Relaxed structures from a DFT study of As on O's site in Ga2O3 (C2/m)

They can include metastable forms and reference structures, such as a clean host or a free molecule. Learned potentials proposed many of the starting structures, and made any amorphous part.

A periodic cell (AsGa68O101, charge -1), relaxed in r2SCAN:
170
Lattice="-3.3555 -4.5596 -11.2827 -1.3864 -12.1589 5.6413 -10.8701 6.0794 -5.6413" pbc="T T T"
Ga -13.537 1.527 -15.258
O -13.069 -4.554 -13.489
O -13.068 -1.518 -13.498
O -13.059 1.516 -13.492
Ga -10.199 -3.055 -12.946
Ga -10.202 -0.019 -12.937
O -9.205 -1.537 -12.657
Ga -13.411 -6.074 -12.339
Ga -13.45 -3.024 -12.343
Ga -13.438 -0.002 -12.336
O -11.521 -6.074 -11.664
O -5.368 -4.544 -11.692
O -11.552 -3.027 -11.664
O -11.542 -0.006 -11.643
O -7.411 -6.074 -11.091
O -13.568 -7.585 -10.93
O -13.581 -4.563 -10.932
O -7.443 -3.045 -10.93
O -13.591 -1.521 -10.921
Ga -5.521 -6.078 -10.282
Ga -11.713 -4.544 -10.257
Ga -5.52 -3.013 -10.274
Ga -11.692 -10.643 -10.22
Ga -11.708 -7.61 -10.239
Ga -11.7 -1.517 -10.249
Ga -11.705 1.518 -10.248
O -9.817 -7.643 -10.005
O -3.61 -6.08 -9.967
O -9.819 -4.516 -10.021
Ga -8.847 -6.079 -9.891
O -9.79 -1.522 -9.917
O -9.794 1.516 -9.908
Ga -8.771 -9.113 -9.598
Ga -8.781 -3.043 -9.615
Ga -8.802 -0.004 -9.621
O -5.726 -7.643 -9.152
O -5.734 -4.513 -9.156
O -12.051 -12.167 -9.065
O -12.061 -9.126 -9.072
O -12.027 -6.075 -9.088
O -12.06 -3.03 -9.085
O -5.89 -1.509 -9.089
O -12.054 0.002 -9.085
O -12.045 3.041 -9.1
As -7.744 -6.086 -7.928
O -8.314 0.041 -7.857
O -8.322 -12.203 -7.838
O -8.322 -9.231 -7.827
O -8.326 -2.933 -7.846
Ga -5.438 -13.671 -7.307
Ga -5.451 -10.622 -7.293
Ga -11.595 -9.145 -7.303
Ga -5.53 -7.553 -7.3
Ga -11.556 -6.08 -7.312
Ga -5.527 -4.605 -7.307
Ga -11.593 -3.015 -7.313
Ga -5.442 -1.538 -7.31
Ga -11.58 0.015 -7.316
Ga -11.557 3.049 -7.337
O -4.452 -12.15 -7.016
O -10.597 -10.662 -7.003
O -4.484 -9.091 -7.015
O -10.612 -7.626 -7.005
O -4.449 -6.079 -6.994
O -10.612 -4.533 -7.009
O -4.475 -3.069 -7.029
O -10.592 -1.5 -7.016
O -10.573 1.527 -7.045
O -10.564 4.563 -7.047
Ga -8.681 -13.705 -6.675
Ga -8.674 -10.7 -6.672
Ga -2.572 -3.054 -6.702
Ga -8.666 -1.463 -6.693
Ga -8.669 1.54 -6.687
Ga -8.707 -7.714 -6.585
Ga -8.707 -4.448 -6.6
O -6.773 -13.679 -6.005
O -6.777 -10.675 -5.978
O -12.927 -9.135 -6.004
O -12.898 -6.082 -6.008
O -6.771 -1.488 -6
O -6.775 1.528 -5.998
O -6.695 -7.697 -5.818
O -6.693 -4.469 -5.828
O -8.843 -12.175 -5.275
O -8.849 -9.156 -5.251
O -2.72 -4.558 -5.285
O -8.847 -3.013 -5.267
O -2.699 -1.515 -5.318
O -8.829 0.004 -5.295
O -8.834 3.035 -5.281
O -8.831 -6.087 -5.155
Ga -6.932 -12.153 -4.591
Ga -13.072 -7.604 -4.619
Ga -6.916 -3.038 -4.552
Ga -6.933 0.005 -4.614
Ga -6.952 3.039 -4.582
Ga -6.912 -9.123 -4.533
Ga -6.962 -6.081 -4.519
O -4.991 -15.173 -4.311
O -5.019 -12.155 -4.258
O -11.174 -7.608 -4.259
O -11.17 -4.568 -4.256
O -11.162 -1.531 -4.264
O -5.028 0.018 -4.284
O -11.124 1.486 -4.315
O -5.004 -9.142 -4.194
O -5.042 -6.081 -4.203
O -5.01 -3.01 -4.225
Ga -4.023 -13.668 -3.978
Ga -4.014 -10.65 -3.959
Ga -10.191 -9.127 -3.957
Ga -4.044 -7.599 -3.964
Ga -4.055 -4.555 -3.985
Ga -10.181 -3.052 -3.965
Ga -4.021 -1.495 -4.017
Ga -10.154 -0.021 -3.983
Ga -10.19 3.026 -3.983
Ga -10.185 -6.09 -3.926
O -7.292 -10.646 -3.418
O -7.307 -7.615 -3.355
O -7.308 -4.542 -3.363
O -7.313 -1.507 -3.45
O -7.303 1.512 -3.441
O -3.506 -1.506 -2.277
O -3.564 -13.687 -2.209
O -3.543 -10.647 -2.189
O -9.702 -9.108 -2.195
O -3.568 -7.597 -2.186
O -9.715 -6.083 -2.164
O -3.565 -4.569 -2.212
O -9.705 -3.039 -2.2
O -3.566 1.527 -2.222
Ga -6.833 -1.518 -1.687
Ga -6.818 -10.65 -1.649
Ga -6.816 -7.603 -1.608
Ga -6.814 -4.55 -1.613
O -5.826 -12.171 -1.381
O -11.953 -4.55 -1.396
O -5.814 -3.02 -1.393
O -5.822 -0.005 -1.422
O -5.826 -9.132 -1.342
O -5.83 -6.077 -1.327
Ga -3.915 -12.167 -1.054
Ga -3.884 -3.026 -1.112
Ga -3.889 -0.007 -1.107
Ga -3.92 -9.118 -1.039
Ga -10.055 -7.597 -1.02
Ga -3.927 -6.071 -1.031
Ga -10.053 -4.56 -1.035
O -2.035 -6.081 -0.36
O -2.016 -3.045 -0.409
O -2.041 -9.109 -0.349
O -8.165 -7.604 -0.326
O -8.178 -4.57 -0.347
O -4.087 -10.639 0.358
O -4.094 -7.598 0.376
O -10.219 -6.08 0.373
O -4.083 -4.552 0.367
Ga -2.2 -10.642 1.038
Ga -2.173 -4.587 1.018
Ga -2.206 -7.605 1.06
O -6.428 -9.111 1.382
O -6.428 -6.076 1.392
Ga -5.426 -10.623 1.652
Ga -5.433 -7.591 1.676
O -2.55 -12.162 2.183
O -2.555 -9.127 2.206
O -2.541 -6.091 2.208
Ga -2.066 -12.154 3.948
